Relaxed structures from a DFT study of NH3 adsorbed on fluorinated rutile TiO2(110), with 5.2 terminal F and 5.2 bridging F per nm²

They can include metastable forms and reference structures, such as a clean host or a free molecule. Learned potentials proposed many of the starting structures, and made any amorphous part.

A slab (F12H15NO72Ti36), relaxed in r2SCAN+rVV10 with the first 54 atoms held:
136
Lattice="10.9719 0 0 3.3121 10.4601 0 0 0 28" pbc="T T F"
H 0.694 0.504 5
H 3.074 2.247 5
H 5.455 3.991 5
H 7.835 5.734 5
H 10.216 7.477 5
H 12.597 9.221 5
H 6.2 1.511 5.433
O 2.484 1.582 5.391
O 4.865 3.325 5.391
H 8.581 3.255 5.433
H 10.962 4.998 5.433
O 7.245 5.068 5.391
H 2.371 6.741 5.433
O 9.626 6.812 5.391
H 4.751 8.485 5.433
O 12.007 8.555 5.391
H 7.132 10.228 5.433
O 3.415 10.299 5.391
O 6.676 0.872 6.001
O 9.057 2.615 6.001
O 11.438 4.358 6.001
O 2.846 6.102 6.001
O 5.227 7.845 6.001
O 7.608 9.588 6.001
Ti 0 0 7.27
Ti 5.486 0 7.27
O 9.032 0.152 7.27
O 4.321 1.591 7.27
Ti 2.381 1.743 7.27
Ti 7.867 1.743 7.27
O 11.413 1.895 7.27
O 6.701 3.335 7.27
Ti 4.761 3.487 7.27
Ti 10.247 3.487 7.27
O 2.821 3.639 7.27
O 9.082 5.078 7.27
Ti 1.656 5.23 7.27
Ti 7.142 5.23 7.27
O 5.202 5.382 7.27
O 11.463 6.821 7.27
Ti 4.037 6.973 7.27
Ti 9.523 6.973 7.27
O 7.583 7.125 7.27
O 2.871 8.565 7.27
Ti 6.417 8.717 7.27
Ti 11.903 8.717 7.27
O 9.963 8.869 7.27
O 5.252 10.308 7.27
O 6.676 0.872 8.538
O 9.057 2.615 8.538
O 11.438 4.358 8.538
O 2.846 6.102 8.538
O 5.227 7.845 8.538
O 7.608 9.588 8.538
O 2.401 1.74 9.283
O 4.783 3.479 9.279
O 7.169 5.217 9.278
O 9.548 6.958 9.28
O 11.924 8.71 9.281
O 3.33 10.454 9.281
Ti 6.676 0.851 10.475
O 4.753 0.999 10.525
O 11 2.467 10.531
O 9.519 4.49 10.538
O 4.798 5.956 10.514
Ti 2.857 6.086 10.474
Ti 8.311 6.081 10.542
O 7.171 7.697 10.526
Ti 5.226 7.827 10.503
O 3.314 7.98 10.525
O 9.547 9.433 10.514
Ti 7.614 9.576 10.503
O 5.69 9.719 10.535
O 8.619 0.726 10.558
Ti 1.179 0.833 10.554
Ti 3.547 2.583 10.582
Ti 9.075 2.612 10.556
O 7.143 2.741 10.562
O 2.408 4.213 10.558
Ti 5.929 4.313 10.56
Ti 11.424 4.335 10.557
O 11.905 6.228 10.562
Ti 10.713 7.818 10.56
Ti 13.079 9.563 10.581
O 0.02 0.001 11.82
O 2.387 1.735 11.822
O 4.785 3.475 11.807
O 7.161 5.232 11.817
O 9.532 6.968 11.817
O 11.919 8.7 11.807
O 6.627 0.814 12.479
O 2.927 6.138 12.479
O 5.236 7.844 12.518
O 7.616 9.587 12.519
O 9.112 2.651 12.563
O 11.396 4.324 12.564
Ti 7.841 1.785 13.529
Ti 12.605 5.274 13.529
O 9.012 0.133 13.711
O 6.726 3.299 13.729
O 2.856 3.661 13.712
O 11.502 6.796 13.729
Ti 6.362 8.803 13.675
Ti 5.443 0.067 13.761
O 4.345 1.554 13.795
O 9.129 5.027 13.784
Ti 7.077 5.29 13.829
O 5.203 5.403 13.803
Ti 3.996 7.041 13.76
O 7.58 7.142 13.785
Ti 9.494 7.062 13.83
O 2.912 8.539 13.793
O 9.955 8.883 13.804
O 5.268 10.299 13.779
Ti 10.917 0.084 13.886
Ti 2.326 1.828 13.888
O 11.385 1.945 13.88
Ti 4.76 3.505 13.899
Ti 11.897 8.73 13.9
Ti 10.165 3.61 14.144
F 6.691 0.862 14.975
F 8.941 2.333 15.02
F 11.751 4.393 15.021
F 2.863 6.093 14.975
F 5.255 7.853 15.024
F 7.602 9.572 15.025
F 7.202 5.146 15.616
F 9.599 6.901 15.617
F 14.255 10.436 15.649
F 2.425 1.773 15.651
F 4.794 3.461 15.658
F 11.933 8.689 15.659
N 9.753 4.17 16.259
H 8.753 4.14 16.439
H 10.065 5.122 16.433
H 10.233 3.533 16.886

A slab (F12H15NO72Ti36), relaxed in r2SCAN+rVV10 with the first 54 atoms held:
136
Lattice="10.9719 0 0 3.3121 10.4601 0 0 0 28" pbc="T T F"
H 0.694 0.504 5
H 3.074 2.247 5
H 5.455 3.991 5
H 7.835 5.734 5
H 10.216 7.477 5
H 12.597 9.221 5
H 6.2 1.511 5.433
O 2.484 1.582 5.391
O 4.865 3.325 5.391
H 8.581 3.255 5.433
H 10.962 4.998 5.433
O 7.245 5.068 5.391
H 2.371 6.741 5.433
O 9.626 6.812 5.391
H 4.751 8.485 5.433
O 12.007 8.555 5.391
H 7.132 10.228 5.433
O 3.415 10.299 5.391
O 6.676 0.872 6.001
O 9.057 2.615 6.001
O 11.438 4.358 6.001
O 2.846 6.102 6.001
O 5.227 7.845 6.001
O 7.608 9.588 6.001
Ti 0 0 7.27
Ti 5.486 0 7.27
O 9.032 0.152 7.27
O 4.321 1.591 7.27
Ti 2.381 1.743 7.27
Ti 7.867 1.743 7.27
O 11.413 1.895 7.27
O 6.701 3.335 7.27
Ti 4.761 3.487 7.27
Ti 10.247 3.487 7.27
O 2.821 3.639 7.27
O 9.082 5.078 7.27
Ti 1.656 5.23 7.27
Ti 7.142 5.23 7.27
O 5.202 5.382 7.27
O 11.463 6.821 7.27
Ti 4.037 6.973 7.27
Ti 9.523 6.973 7.27
O 7.583 7.125 7.27
O 2.871 8.565 7.27
Ti 6.417 8.717 7.27
Ti 11.903 8.717 7.27
O 9.963 8.869 7.27
O 5.252 10.308 7.27
O 6.676 0.872 8.538
O 9.057 2.615 8.538
O 11.438 4.358 8.538
O 2.846 6.102 8.538
O 5.227 7.845 8.538
O 7.608 9.588 8.538
O 2.402 1.736 9.279
O 4.788 3.474 9.278
O 7.167 5.215 9.28
O 9.543 6.967 9.282
O 11.921 8.711 9.281
O 3.332 10.457 9.283
O 8.619 0.724 10.531
O 7.138 2.747 10.537
O 2.418 4.213 10.515
Ti 5.928 4.339 10.546
Ti 11.454 4.34 10.474
O 4.79 5.954 10.526
Ti 2.846 6.088 10.502
O 11.905 6.236 10.525
O 7.166 7.69 10.514
Ti 5.235 7.835 10.503
O 3.309 7.976 10.535
Ti 7.613 9.565 10.475
O 5.685 9.716 10.525
Ti 1.167 0.837 10.586
Ti 6.695 0.872 10.556
O 4.762 0.997 10.562
O 10.999 2.469 10.558
Ti 3.548 2.568 10.556
Ti 9.045 2.593 10.558
O 9.525 4.484 10.562
Ti 8.333 6.071 10.557
Ti 10.698 7.817 10.585
O 9.55 9.443 10.558
Ti 13.08 9.551 10.551
O 2.404 1.732 11.807
O 4.781 3.489 11.817
O 7.151 5.225 11.816
O 9.538 6.956 11.808
O 11.923 8.718 11.82
O 3.318 10.451 11.822
O 11.518 4.395 12.479
O 2.855 6.102 12.518
O 5.235 7.845 12.518
O 7.558 9.531 12.479
O 6.731 0.91 12.563
O 9.015 2.582 12.563
Ti 5.461 0.042 13.528
Ti 10.225 3.532 13.528
O 4.345 1.556 13.729
O 11.447 1.917 13.711
O 9.122 5.053 13.73
Ti 3.981 7.06 13.675
O 9.943 8.851 13.71
O 6.75 3.285 13.785
Ti 4.696 3.546 13.829
O 2.823 3.66 13.802
Ti 7.113 5.316 13.831
Ti 12.586 5.3 13.761
O 5.199 5.399 13.784
O 11.502 6.796 13.794
O 7.574 7.139 13.803
O 2.887 8.556 13.779
Ti 6.375 8.784 13.761
O 5.276 10.271 13.795
Ti 10.918 0.085 13.888
O 9.004 0.202 13.88
Ti 2.379 1.762 13.898
Ti 9.514 6.988 13.9
Ti 11.848 8.802 13.885
Ti 7.785 1.866 14.144
F 6.56 0.591 15.02
F 9.372 2.648 15.02
F 11.455 4.35 14.975
F 2.875 6.11 15.024
F 5.222 7.828 15.025
F 7.622 9.578 14.975
F 4.823 3.406 15.617
F 7.217 5.16 15.618
F 11.873 8.694 15.649
F 0.043 0.03 15.651
F 2.411 1.719 15.657
F 9.55 6.947 15.658
N 7.376 2.425 16.262
H 6.375 2.411 16.437
H 7.705 3.369 16.443
H 7.842 1.775 16.888

A slab (F12H15NO72Ti36), relaxed in r2SCAN+rVV10 with the first 54 atoms held:
136
Lattice="10.9719 0 0 3.3121 10.4601 0 0 0 28" pbc="T T F"
H 0.694 0.504 5
H 3.074 2.247 5
H 5.455 3.991 5
H 7.835 5.734 5
H 10.216 7.477 5
H 12.597 9.221 5
H 6.2 1.511 5.433
O 2.484 1.582 5.391
O 4.865 3.325 5.391
H 8.581 3.255 5.433
H 10.962 4.998 5.433
O 7.245 5.068 5.391
H 2.371 6.741 5.433
O 9.626 6.812 5.391
H 4.751 8.485 5.433
O 12.007 8.555 5.391
H 7.132 10.228 5.433
O 3.415 10.299 5.391
O 6.676 0.872 6.001
O 9.057 2.615 6.001
O 11.438 4.358 6.001
O 2.846 6.102 6.001
O 5.227 7.845 6.001
O 7.608 9.588 6.001
Ti 0 0 7.27
Ti 5.486 0 7.27
O 9.032 0.152 7.27
O 4.321 1.591 7.27
Ti 2.381 1.743 7.27
Ti 7.867 1.743 7.27
O 11.413 1.895 7.27
O 6.701 3.335 7.27
Ti 4.761 3.487 7.27
Ti 10.247 3.487 7.27
O 2.821 3.639 7.27
O 9.082 5.078 7.27
Ti 1.656 5.23 7.27
Ti 7.142 5.23 7.27
O 5.202 5.382 7.27
O 11.463 6.821 7.27
Ti 4.037 6.973 7.27
Ti 9.523 6.973 7.27
O 7.583 7.125 7.27
O 2.871 8.565 7.27
Ti 6.417 8.717 7.27
Ti 11.903 8.717 7.27
O 9.963 8.869 7.27
O 5.252 10.308 7.27
O 6.676 0.872 8.538
O 9.057 2.615 8.538
O 11.438 4.358 8.538
O 2.846 6.102 8.538
O 5.227 7.845 8.538
O 7.608 9.588 8.538
O 2.4 1.737 9.28
O 4.786 3.474 9.282
O 7.167 5.215 9.281
O 9.551 6.96 9.283
O 11.928 8.705 9.279
O 3.333 10.455 9.279
O 8.618 0.725 10.549
Ti 1.185 0.826 10.547
Ti 6.676 0.855 10.475
O 4.752 0.997 10.528
O 11.003 2.462 10.524
O 2.409 4.212 10.548
O 9.522 4.485 10.544
O 4.798 5.953 10.511
Ti 2.855 6.094 10.474
Ti 8.313 6.072 10.549
O 7.173 7.694 10.522
Ti 5.233 7.823 10.503
O 3.316 7.979 10.529
O 9.549 9.433 10.511
Ti 7.62 9.573 10.502
O 5.692 9.716 10.54
Ti 3.565 2.595 10.554
Ti 9.082 2.607 10.556
O 7.144 2.74 10.571
Ti 5.944 4.323 10.586
Ti 11.433 4.327 10.557
O 11.904 6.226 10.571
Ti 10.695 7.803 10.587
Ti 13.064 9.551 10.555
O 2.395 1.731 11.817
O 4.766 3.484 11.807
O 7.165 5.226 11.82
O 9.533 6.959 11.822
O 11.916 8.72 11.807
O 3.336 10.454 11.817
O 6.633 0.805 12.479
O 2.933 6.129 12.479
O 5.257 7.816 12.518
O 7.636 9.559 12.519
O 9.135 2.62 12.563
O 11.42 4.292 12.563
Ti 7.924 1.673 13.529
Ti 1.715 5.163 13.529
O 9.029 0.153 13.733
O 6.701 3.289 13.705
O 2.833 3.652 13.735
O 11.518 6.815 13.706
Ti 6.508 8.603 13.676
O 4.354 1.546 13.798
Ti 2.479 1.657 13.828
O 11.402 1.922 13.786
O 5.213 5.395 13.8
Ti 4.114 6.879 13.761
O 7.603 7.111 13.785
O 2.916 8.527 13.796
O 9.959 8.871 13.801
Ti 3.375 10.347 13.829
O 5.291 10.268 13.78
Ti 8.873 10.365 13.761
Ti 4.796 3.442 13.9
O 9.145 5.004 13.873
Ti 7.231 5.118 13.885
Ti 9.611 6.862 13.888
Ti 11.945 8.677 13.898
Ti 10.364 3.337 14.143
F 6.692 0.859 14.975
F 8.775 2.56 15.019
F 11.585 4.616 15.02
F 2.865 6.091 14.976
F 5.265 7.839 15.024
F 7.612 9.558 15.025
F 10.935 0.045 15.616
F 2.359 1.801 15.616
F 7.14 5.17 15.649
F 4.772 3.482 15.659
F 9.593 6.966 15.652
F 11.918 8.714 15.657
N 10.773 2.776 16.257
H 10.446 1.831 16.435
H 11.774 2.791 16.433
H 10.305 3.423 16.884
